Relaxed structures from a DFT study of interstitial C at the coincidence interface of tetragonal MoSi2(110) with two sheets of graphene

They can include metastable forms and reference structures, such as a clean host or a free molecule. Learned potentials proposed many of the starting structures, and made any amorphous part.

A slab (C53Mo24Si48), relaxed in r2SCAN+rVV10 with the first 38 atoms held:
125
Lattice="9.0194 0 0 4.4882 7.8234 0 0 0 30.99" pbc="T T F"
C 7.858 0.377 9.85
C 2.656 0.578 9.848
C 1.267 0.98 9.848
C 7.508 1.781 9.849
C 9.935 2.381 9.847
C 8.547 2.784 9.845
C 5.771 3.59 9.845
C 8.198 4.189 9.836
C 6.811 4.592 9.836
C 10.623 4.79 9.837
C 9.237 5.19 9.842
C 11.661 5.792 9.847
C 5.082 1.182 9.855
C 3.694 1.58 9.854
C 6.119 2.185 9.851
C 3.344 2.985 9.873
C 1.954 3.387 9.86
C 4.384 3.991 9.859
C 4.03 5.392 9.86
C 6.461 5.994 9.852
C 5.07 6.396 9.876
C 8.884 6.595 9.87
C 7.495 6.999 9.852
C 11.312 7.197 9.853
C 9.923 7.601 9.871
C 4.717 7.801 9.863
Si 2.821 0.325 13.205
Si 7.336 0.313 13.216
Si 5.017 1.593 13.217
Si 9.534 1.587 13.218
Si 5.071 4.234 13.215
Si 9.578 4.234 13.225
Si 7.263 5.503 13.223
Si 11.767 5.507 13.202
Mo 2.789 2.919 13.265
Mo 7.305 2.905 13.273
Mo 5.035 6.819 13.263
Mo 9.533 6.828 13.267
C 4.017 0.246 6.485
C 7.832 0.446 6.484
C 6.443 0.848 6.484
C 1.239 1.048 6.484
C 8.87 1.449 6.483
C 3.665 1.65 6.485
C 2.277 2.051 6.484
C 6.092 2.251 6.484
C 4.704 2.653 6.484
C 8.519 2.853 6.483
C 7.13 3.255 6.483
C 10.945 3.455 6.484
C 9.557 3.857 6.483
C 4.353 4.057 6.484
C 2.964 4.458 6.484
C 6.779 4.659 6.483
C 5.391 5.06 6.484
C 9.206 5.26 6.483
C 7.818 5.662 6.483
C 11.633 5.862 6.484
C 10.244 6.264 6.484
C 5.04 6.464 6.485
C 12.671 6.865 6.484
C 7.466 7.066 6.484
C 6.078 7.467 6.485
C 9.893 7.668 6.485
Si 1.679 2.269 15.436
Si 6.189 2.268 15.437
Si 3.899 3.556 15.435
Si 8.409 3.554 15.438
Si 3.922 6.18 15.434
Si 8.431 6.182 15.437
Si 6.143 7.466 15.434
Si 10.652 7.466 15.435
Mo 3.92 0.958 15.47
Mo 8.432 0.954 15.471
Mo 6.165 4.868 15.472
Mo 10.676 4.868 15.471
Si 2.8 0.307 17.718
Si 7.314 0.308 17.72
Si 5.04 1.605 17.714
Si 9.549 1.603 17.72
Mo 2.789 2.912 17.714
Mo 7.299 2.912 17.709
Si 5.048 4.221 17.721
Si 9.557 4.22 17.714
Si 7.283 5.515 17.721
Si 11.797 5.518 17.718
Mo 5.033 6.823 17.71
Mo 9.542 6.824 17.713
Mo 3.92 0.955 19.966
Mo 8.429 0.959 19.965
Si 1.667 2.264 19.977
Si 6.181 2.265 19.971
Si 3.911 3.56 19.977
Si 8.415 3.559 19.972
Mo 6.168 4.865 19.965
Mo 10.677 4.869 19.967
Si 3.928 6.184 19.989
Si 8.422 6.173 19.977
Si 6.138 7.464 19.989
Si 10.663 7.475 19.977
Si 2.825 0.321 22.224
Si 5.051 1.611 22.23
Mo 2.789 2.912 22.211
Mo 7.298 2.912 22.198
Si 9.546 4.214 22.23
Si 11.772 5.503 22.224
Mo 5.033 6.824 22.232
Mo 9.543 6.824 22.211
Si 7.327 0.308 22.277
Si 9.543 1.591 22.277
Si 5.053 4.233 22.277
Si 7.27 5.517 22.277
Mo 8.453 0.919 24.446
Mo 3.981 0.991 24.386
Mo 10.616 4.834 24.386
Mo 6.144 4.905 24.446
Si 1.701 2.297 24.517
Si 6.244 2.302 24.479
Si 3.876 3.528 24.517
Si 8.353 3.523 24.479
Si 8.467 6.187 24.517
Si 10.618 7.461 24.517
Si 3.667 6.033 24.551
Si 6.399 7.615 24.551
C 5.033 6.824 25.357

A slab (C52Mo24Si48), relaxed in r2SCAN+rVV10 with the first 38 atoms held:
124
Lattice="9.0194 0 0 4.4882 7.8234 0 0 0 30.99" pbc="T T F"
C 7.858 0.377 9.85
C 2.656 0.578 9.848
C 1.267 0.98 9.848
C 7.508 1.781 9.849
C 9.935 2.381 9.847
C 8.547 2.784 9.845
C 5.771 3.59 9.845
C 8.198 4.189 9.836
C 6.811 4.592 9.836
C 10.623 4.79 9.837
C 9.237 5.19 9.842
C 11.661 5.792 9.847
C 5.082 1.182 9.855
C 3.694 1.58 9.854
C 6.119 2.185 9.851
C 3.344 2.985 9.873
C 1.954 3.387 9.86
C 4.384 3.991 9.859
C 4.03 5.392 9.86
C 6.461 5.994 9.852
C 5.07 6.396 9.876
C 8.884 6.595 9.87
C 7.495 6.999 9.852
C 11.312 7.197 9.853
C 9.923 7.601 9.871
C 4.717 7.801 9.863
Si 2.821 0.325 13.205
Si 7.336 0.313 13.216
Si 5.017 1.593 13.217
Si 9.534 1.587 13.218
Si 5.071 4.234 13.215
Si 9.578 4.234 13.225
Si 7.263 5.503 13.223
Si 11.767 5.507 13.202
Mo 2.789 2.919 13.265
Mo 7.305 2.905 13.273
Mo 5.035 6.819 13.263
Mo 9.533 6.828 13.267
C 4.043 0.164 6.487
C 7.858 0.364 6.487
C 6.47 0.765 6.487
C 1.265 0.966 6.487
C 8.896 1.367 6.486
C 3.692 1.567 6.487
C 2.304 1.969 6.487
C 6.119 2.169 6.487
C 4.73 2.571 6.487
C 8.545 2.771 6.486
C 7.157 3.173 6.486
C 1.953 3.373 6.487
C 9.584 3.774 6.486
C 4.379 3.974 6.487
C 2.991 4.376 6.487
C 6.806 4.576 6.486
C 5.418 4.978 6.487
C 9.233 5.178 6.486
C 7.844 5.58 6.486
C 11.659 5.78 6.487
C 10.271 6.181 6.487
C 5.067 6.382 6.488
C 12.697 6.783 6.487
C 7.493 6.984 6.487
C 6.105 7.385 6.487
C 9.92 7.585 6.487
Si 1.679 2.269 15.435
Si 6.189 2.268 15.436
Si 3.899 3.556 15.435
Si 8.409 3.554 15.438
Si 3.922 6.18 15.432
Si 8.431 6.182 15.437
Si 6.143 7.466 15.433
Si 10.652 7.466 15.434
Mo 3.92 0.958 15.471
Mo 8.432 0.954 15.472
Mo 6.165 4.867 15.473
Mo 10.676 4.868 15.472
Si 2.802 0.308 17.717
Si 7.312 0.308 17.717
Si 5.04 1.605 17.717
Si 9.55 1.604 17.717
Mo 2.788 2.912 17.714
Mo 7.299 2.912 17.714
Si 5.046 4.22 17.718
Si 9.556 4.22 17.718
Si 7.284 5.516 17.718
Si 11.795 5.516 17.717
Mo 5.033 6.823 17.713
Mo 9.542 6.824 17.713
Mo 3.921 0.956 19.97
Mo 8.431 0.956 19.97
Si 1.67 2.264 19.976
Si 6.18 2.264 19.976
Si 3.907 3.56 19.976
Si 8.417 3.56 19.976
Mo 6.166 4.867 19.971
Mo 10.675 4.868 19.97
Si 3.914 6.176 19.976
Si 8.424 6.176 19.976
Si 6.151 7.471 19.976
Si 10.661 7.471 19.976
Mo 2.789 2.912 22.215
Mo 7.298 2.912 22.215
Mo 5.033 6.824 22.215
Mo 9.543 6.824 22.215
Si 2.812 0.314 22.255
Si 7.322 0.314 22.255
Si 5.031 1.599 22.255
Si 9.54 1.599 22.255
Si 5.056 4.225 22.256
Si 9.566 4.225 22.255
Si 7.275 5.51 22.256
Si 11.784 5.51 22.255
Mo 3.921 0.956 24.41
Mo 8.431 0.956 24.41
Mo 6.166 4.868 24.41
Mo 10.675 4.868 24.41
Si 1.69 2.276 24.489
Si 6.2 2.276 24.489
Si 3.887 3.548 24.489
Si 8.397 3.548 24.489
Si 3.934 6.187 24.489
Si 8.444 6.187 24.489
Si 6.131 7.46 24.489
Si 10.641 7.46 24.489

A slab (C53Mo24Si48), relaxed in r2SCAN+rVV10 with the first 38 atoms held:
125
Lattice="9.0194 0 0 4.4882 7.8234 0 0 0 30.99" pbc="T T F"
C 7.858 0.377 9.85
C 2.656 0.578 9.848
C 1.267 0.98 9.848
C 7.508 1.781 9.849
C 9.935 2.381 9.847
C 8.547 2.784 9.845
C 5.771 3.59 9.845
C 8.198 4.189 9.836
C 6.811 4.592 9.836
C 10.623 4.79 9.837
C 9.237 5.19 9.842
C 11.661 5.792 9.847
C 5.082 1.182 9.855
C 3.694 1.58 9.854
C 6.119 2.185 9.851
C 3.344 2.985 9.873
C 1.954 3.387 9.86
C 4.384 3.991 9.859
C 4.03 5.392 9.86
C 6.461 5.994 9.852
C 5.07 6.396 9.876
C 8.884 6.595 9.87
C 7.495 6.999 9.852
C 11.312 7.197 9.853
C 9.923 7.601 9.871
C 4.717 7.801 9.863
Si 2.821 0.325 13.205
Si 7.336 0.313 13.216
Si 5.017 1.593 13.217
Si 9.534 1.587 13.218
Si 5.071 4.234 13.215
Si 9.578 4.234 13.225
Si 7.263 5.503 13.223
Si 11.767 5.507 13.202
Mo 2.789 2.919 13.265
Mo 7.305 2.905 13.273
Mo 5.035 6.819 13.263
Mo 9.533 6.828 13.267
C 9.746 3.048 4.941
C 9.939 2.278 6.218
C 9.551 3.819 6.222
C 4.042 0.131 6.54
C 2.654 0.533 6.524
C 6.46 0.743 6.529
C 5.073 1.142 6.53
C 8.854 1.306 6.467
C 7.497 1.738 6.476
C 2.335 1.92 6.465
C 4.72 2.543 6.515
C 3.334 2.934 6.474
C 7.137 3.162 6.473
C 5.752 3.554 6.514
C 8.136 4.177 6.463
C 2.974 4.359 6.478
C 10.636 4.791 6.468
C 5.398 4.955 6.531
C 4.012 5.354 6.531
C 7.817 5.564 6.524
C 6.429 5.966 6.54
C 10.266 6.166 6.53
C 8.87 6.562 6.525
C 11.299 7.168 6.55
C 6.089 7.359 6.524
C 4.693 7.754 6.53
C 12.679 6.753 6.551
Si 1.679 2.269 15.435
Si 6.189 2.268 15.436
Si 3.899 3.556 15.435
Si 8.409 3.554 15.438
Si 3.922 6.18 15.432
Si 8.431 6.182 15.436
Si 6.143 7.466 15.433
Si 10.652 7.466 15.434
Mo 3.92 0.958 15.471
Mo 8.432 0.954 15.472
Mo 6.165 4.867 15.473
Mo 10.676 4.868 15.472
Si 2.802 0.308 17.717
Si 7.312 0.308 17.717
Si 5.04 1.605 17.717
Si 9.55 1.604 17.717
Mo 2.788 2.912 17.714
Mo 7.299 2.912 17.714
Si 5.046 4.22 17.718
Si 9.557 4.22 17.718
Si 7.285 5.516 17.718
Si 11.795 5.516 17.717
Mo 5.033 6.823 17.713
Mo 9.542 6.824 17.713
Mo 3.921 0.956 19.97
Mo 8.431 0.956 19.97
Si 1.67 2.264 19.976
Si 6.18 2.264 19.976
Si 3.907 3.56 19.976
Si 8.417 3.56 19.976
Mo 6.166 4.868 19.971
Mo 10.675 4.868 19.97
Si 3.914 6.176 19.976
Si 8.424 6.176 19.976
Si 6.151 7.471 19.976
Si 10.661 7.472 19.976
Mo 2.789 2.912 22.215
Mo 7.298 2.912 22.215
Mo 5.033 6.824 22.215
Mo 9.543 6.824 22.215
Si 2.812 0.314 22.255
Si 7.322 0.314 22.255
Si 5.031 1.599 22.255
Si 9.54 1.599 22.255
Si 5.056 4.225 22.255
Si 9.566 4.225 22.255
Si 7.275 5.51 22.255
Si 11.785 5.51 22.255
Mo 3.921 0.956 24.41
Mo 8.431 0.956 24.41
Mo 6.166 4.868 24.41
Mo 10.675 4.868 24.41
Si 1.69 2.276 24.489
Si 6.2 2.276 24.489
Si 3.887 3.548 24.489
Si 8.397 3.548 24.489
Si 3.934 6.188 24.489
Si 8.444 6.188 24.489
Si 6.131 7.46 24.489
Si 10.641 7.46 24.489

A slab (C53Mo24Si48), relaxed in r2SCAN+rVV10 with the first 38 atoms held:
125
Lattice="9.0194 0 0 4.4882 7.8234 0 0 0 30.99" pbc="T T F"
C 7.858 0.377 9.85
C 2.656 0.578 9.848
C 1.267 0.98 9.848
C 7.508 1.781 9.849
C 9.935 2.381 9.847
C 8.547 2.784 9.845
C 5.771 3.59 9.845
C 8.198 4.189 9.836
C 6.811 4.592 9.836
C 10.623 4.79 9.837
C 9.237 5.19 9.842
C 11.661 5.792 9.847
C 5.082 1.182 9.855
C 3.694 1.58 9.854
C 6.119 2.185 9.851
C 3.344 2.985 9.873
C 1.954 3.387 9.86
C 4.384 3.991 9.859
C 4.03 5.392 9.86
C 6.461 5.994 9.852
C 5.07 6.396 9.876
C 8.884 6.595 9.87
C 7.495 6.999 9.852
C 11.312 7.197 9.853
C 9.923 7.601 9.871
C 4.717 7.801 9.863
Si 2.821 0.325 13.205
Si 7.336 0.313 13.216
Si 5.017 1.593 13.217
Si 9.534 1.587 13.218
Si 5.071 4.234 13.215
Si 9.578 4.234 13.225
Si 7.263 5.503 13.223
Si 11.767 5.507 13.202
Mo 2.789 2.919 13.265
Mo 7.305 2.905 13.273
Mo 5.035 6.819 13.263
Mo 9.533 6.828 13.267
C 6.373 0.681 5.552
C 3.945 0.055 6.394
C 2.581 0.476 6.402
C 5.054 1.064 6.375
C 8.818 1.265 6.394
C 7.361 1.631 6.375
C 2.211 1.881 6.403
C 9.839 2.271 6.399
C 4.639 2.51 6.394
C 3.256 2.896 6.401
C 7.04 3.1 6.394
C 5.663 3.51 6.401
C 9.482 3.687 6.402
C 8.083 4.072 6.401
C 2.893 4.296 6.403
C 10.511 4.698 6.399
C 5.314 4.908 6.409
C 3.922 5.316 6.402
C 7.736 5.482 6.408
C 6.358 5.896 6.41
C 10.149 6.09 6.393
C 8.771 6.481 6.4
C 12.621 6.709 6.395
C 11.191 7.169 6.375
C 6.024 7.297 6.409
C 4.641 7.698 6.401
C 6.372 0.68 7.105
Si 1.679 2.27 15.435
Si 6.189 2.268 15.436
Si 3.9 3.556 15.435
Si 8.409 3.554 15.438
Si 3.923 6.18 15.432
Si 8.432 6.182 15.437
Si 6.144 7.466 15.433
Si 10.652 7.466 15.434
Mo 3.921 0.958 15.471
Mo 8.432 0.954 15.472
Mo 6.166 4.867 15.473
Mo 10.676 4.869 15.471
Si 2.803 0.309 17.717
Si 7.313 0.308 17.717
Si 5.041 1.605 17.717
Si 9.551 1.604 17.717
Mo 2.789 2.913 17.714
Mo 7.299 2.912 17.714
Si 5.047 4.22 17.718
Si 9.557 4.22 17.718
Si 7.285 5.516 17.718
Si 11.795 5.516 17.717
Mo 5.034 6.824 17.713
Mo 9.543 6.824 17.713
Mo 3.922 0.957 19.97
Mo 8.432 0.957 19.97
Si 1.671 2.265 19.976
Si 6.181 2.264 19.976
Si 3.908 3.56 19.976
Si 8.418 3.56 19.976
Mo 6.167 4.868 19.971
Mo 10.676 4.869 19.97
Si 3.915 6.176 19.976
Si 8.425 6.176 19.976
Si 6.152 7.472 19.976
Si 10.662 7.472 19.976
Mo 2.79 2.913 22.215
Mo 7.3 2.913 22.215
Mo 5.034 6.824 22.215
Mo 9.544 6.824 22.215
Si 2.813 0.314 22.255
Si 7.323 0.314 22.255
Si 5.032 1.599 22.255
Si 9.542 1.599 22.255
Si 5.058 4.226 22.255
Si 9.567 4.226 22.255
Si 7.276 5.511 22.255
Si 11.786 5.511 22.255
Mo 3.923 0.957 24.41
Mo 8.433 0.957 24.41
Mo 6.167 4.869 24.41
Mo 10.677 4.869 24.41
Si 1.691 2.276 24.489
Si 6.201 2.276 24.489
Si 3.889 3.549 24.489
Si 8.398 3.549 24.489
Si 3.936 6.188 24.489
Si 8.445 6.188 24.489
Si 6.133 7.46 24.489
Si 10.642 7.461 24.489

A slab (C52Mo24Si48), relaxed in r2SCAN+rVV10 with the first 38 atoms held:
124
Lattice="9.0194 0 0 4.4882 7.8234 0 0 0 30.99" pbc="T T F"
C 7.858 0.377 9.85
C 2.656 0.578 9.848
C 1.267 0.98 9.848
C 7.508 1.781 9.849
C 9.935 2.381 9.847
C 8.547 2.784 9.845
C 5.771 3.59 9.845
C 8.198 4.189 9.836
C 6.811 4.592 9.836
C 10.623 4.79 9.837
C 9.237 5.19 9.842
C 11.661 5.792 9.847
C 5.082 1.182 9.855
C 3.694 1.58 9.854
C 6.119 2.185 9.851
C 3.344 2.985 9.873
C 1.954 3.387 9.86
C 4.384 3.991 9.859
C 4.03 5.392 9.86
C 6.461 5.994 9.852
C 5.07 6.396 9.876
C 8.884 6.595 9.87
C 7.495 6.999 9.852
C 11.312 7.197 9.853
C 9.923 7.601 9.871
C 4.717 7.801 9.863
Si 2.821 0.325 13.205
Si 7.336 0.313 13.216
Si 5.017 1.593 13.217
Si 9.534 1.587 13.218
Si 5.071 4.234 13.215
Si 9.578 4.234 13.225
Si 7.263 5.503 13.223
Si 11.767 5.507 13.202
Mo 2.789 2.919 13.265
Mo 7.305 2.905 13.273
Mo 5.035 6.819 13.263
Mo 9.533 6.828 13.267
C 4.03 0.121 6.487
C 2.642 0.523 6.487
C 6.457 0.723 6.487
C 5.068 1.124 6.488
C 8.883 1.325 6.487
C 7.495 1.726 6.487
C 2.291 1.926 6.488
C 9.922 2.328 6.487
C 4.717 2.528 6.488
C 3.329 2.93 6.488
C 7.144 3.13 6.487
C 5.756 3.532 6.487
C 9.571 3.732 6.486
C 8.182 4.133 6.486
C 2.978 4.334 6.488
C 10.609 4.735 6.487
C 5.405 4.935 6.487
C 4.016 5.337 6.488
C 7.831 5.537 6.487
C 6.443 5.939 6.487
C 10.258 6.139 6.488
C 8.869 6.54 6.488
C 12.684 6.741 6.488
C 11.296 7.142 6.488
C 6.092 7.343 6.488
C 4.703 7.744 6.488
Si 1.679 2.269 15.435
Si 6.189 2.268 15.436
Si 3.899 3.556 15.435
Si 8.409 3.554 15.438
Si 3.922 6.18 15.432
Si 8.431 6.182 15.437
Si 6.143 7.466 15.433
Si 10.652 7.466 15.434
Mo 3.92 0.958 15.471
Mo 8.432 0.954 15.472
Mo 6.166 4.867 15.473
Mo 10.676 4.868 15.472
Si 2.802 0.308 17.717
Si 7.312 0.308 17.717
Si 5.04 1.605 17.717
Si 9.55 1.604 17.717
Mo 2.789 2.912 17.714
Mo 7.299 2.912 17.714
Si 5.046 4.22 17.718
Si 9.556 4.22 17.718
Si 7.284 5.516 17.718
Si 11.795 5.516 17.717
Mo 5.033 6.823 17.713
Mo 9.542 6.824 17.713
Mo 3.921 0.956 19.97
Mo 8.431 0.956 19.97
Si 1.67 2.264 19.976
Si 6.18 2.264 19.976
Si 3.907 3.56 19.976
Si 8.417 3.56 19.976
Mo 6.166 4.867 19.971
Mo 10.675 4.868 19.97
Si 3.914 6.176 19.976
Si 8.424 6.176 19.976
Si 6.151 7.471 19.976
Si 10.661 7.471 19.976
Mo 2.789 2.912 22.215
Mo 7.298 2.912 22.215
Mo 5.033 6.824 22.215
Mo 9.542 6.824 22.215
Si 2.812 0.314 22.255
Si 7.322 0.314 22.255
Si 5.03 1.598 22.255
Si 9.54 1.598 22.255
Si 5.056 4.225 22.256
Si 9.566 4.225 22.256
Si 7.275 5.51 22.255
Si 11.784 5.51 22.255
Mo 3.921 0.956 24.41
Mo 8.431 0.956 24.41
Mo 6.165 4.868 24.41
Mo 10.675 4.868 24.41
Si 1.69 2.276 24.489
Si 6.2 2.276 24.489
Si 3.887 3.548 24.489
Si 8.397 3.548 24.489
Si 3.934 6.187 24.489
Si 8.444 6.187 24.489
Si 6.131 7.46 24.489
Si 10.641 7.46 24.489

A slab (C52Mo24Si48), relaxed in r2SCAN+rVV10 with the first 38 atoms held:
124
Lattice="9.0194 0 0 4.4882 7.8234 0 0 0 30.99" pbc="T T F"
C 7.858 0.377 9.85
C 2.656 0.578 9.848
C 1.267 0.98 9.848
C 7.508 1.781 9.849
C 9.935 2.381 9.847
C 8.547 2.784 9.845
C 5.771 3.59 9.845
C 8.198 4.189 9.836
C 6.811 4.592 9.836
C 10.623 4.79 9.837
C 9.237 5.19 9.842
C 11.661 5.792 9.847
C 5.082 1.182 9.855
C 3.694 1.58 9.854
C 6.119 2.185 9.851
C 3.344 2.985 9.873
C 1.954 3.387 9.86
C 4.384 3.991 9.859
C 4.03 5.392 9.86
C 6.461 5.994 9.852
C 5.07 6.396 9.876
C 8.884 6.595 9.87
C 7.495 6.999 9.852
C 11.312 7.197 9.853
C 9.923 7.601 9.871
C 4.717 7.801 9.863
Si 2.821 0.325 13.205
Si 7.336 0.313 13.216
Si 5.017 1.593 13.217
Si 9.534 1.587 13.218
Si 5.071 4.234 13.215
Si 9.578 4.234 13.225
Si 7.263 5.503 13.223
Si 11.767 5.507 13.202
Mo 2.789 2.919 13.265
Mo 7.305 2.905 13.273
Mo 5.035 6.819 13.263
Mo 9.533 6.828 13.267
C 4.103 0.151 6.484
C 2.715 0.553 6.483
C 6.53 0.753 6.483
C 5.141 1.155 6.483
C 8.956 1.355 6.483
C 7.568 1.756 6.483
C 2.363 1.957 6.484
C 9.994 2.358 6.483
C 4.79 2.558 6.483
C 3.402 2.96 6.484
C 7.217 3.16 6.483
C 5.829 3.562 6.483
C 9.643 3.762 6.482
C 8.255 4.164 6.482
C 3.051 4.364 6.484
C 10.682 4.765 6.483
C 5.477 4.966 6.483
C 4.089 5.367 6.484
C 7.904 5.568 6.483
C 6.516 5.969 6.483
C 10.331 6.169 6.484
C 8.942 6.571 6.484
C 12.757 6.771 6.484
C 11.369 7.173 6.484
C 6.165 7.373 6.483
C 4.776 7.774 6.484
Si 1.679 2.269 15.435
Si 6.189 2.268 15.436
Si 3.899 3.556 15.435
Si 8.409 3.554 15.438
Si 3.922 6.18 15.432
Si 8.431 6.182 15.437
Si 6.143 7.466 15.433
Si 10.652 7.466 15.434
Mo 3.92 0.958 15.471
Mo 8.432 0.954 15.472
Mo 6.165 4.867 15.473
Mo 10.676 4.868 15.472
Si 2.802 0.308 17.717
Si 7.312 0.308 17.717
Si 5.04 1.605 17.717
Si 9.55 1.604 17.717
Mo 2.789 2.912 17.714
Mo 7.299 2.912 17.714
Si 5.046 4.22 17.718
Si 9.557 4.22 17.718
Si 7.285 5.516 17.718
Si 11.795 5.516 17.717
Mo 5.033 6.823 17.713
Mo 9.542 6.824 17.713
Mo 3.921 0.956 19.97
Mo 8.431 0.956 19.97
Si 1.67 2.264 19.976
Si 6.18 2.264 19.976
Si 3.907 3.56 19.976
Si 8.417 3.56 19.976
Mo 6.166 4.867 19.971
Mo 10.675 4.868 19.97
Si 3.915 6.176 19.976
Si 8.424 6.176 19.976
Si 6.151 7.471 19.976
Si 10.661 7.472 19.976
Mo 2.789 2.912 22.215
Mo 7.299 2.912 22.215
Mo 5.033 6.824 22.215
Mo 9.543 6.824 22.215
Si 2.812 0.314 22.255
Si 7.322 0.314 22.255
Si 5.031 1.599 22.255
Si 9.541 1.599 22.255
Si 5.056 4.225 22.255
Si 9.566 4.226 22.255
Si 7.275 5.51 22.256
Si 11.785 5.51 22.255
Mo 3.922 0.956 24.41
Mo 8.432 0.956 24.41
Mo 6.166 4.868 24.41
Mo 10.675 4.868 24.41
Si 1.69 2.276 24.489
Si 6.2 2.276 24.489
Si 3.887 3.548 24.489
Si 8.397 3.548 24.489
Si 3.934 6.188 24.489
Si 8.444 6.188 24.489
Si 6.132 7.46 24.489
Si 10.641 7.46 24.489
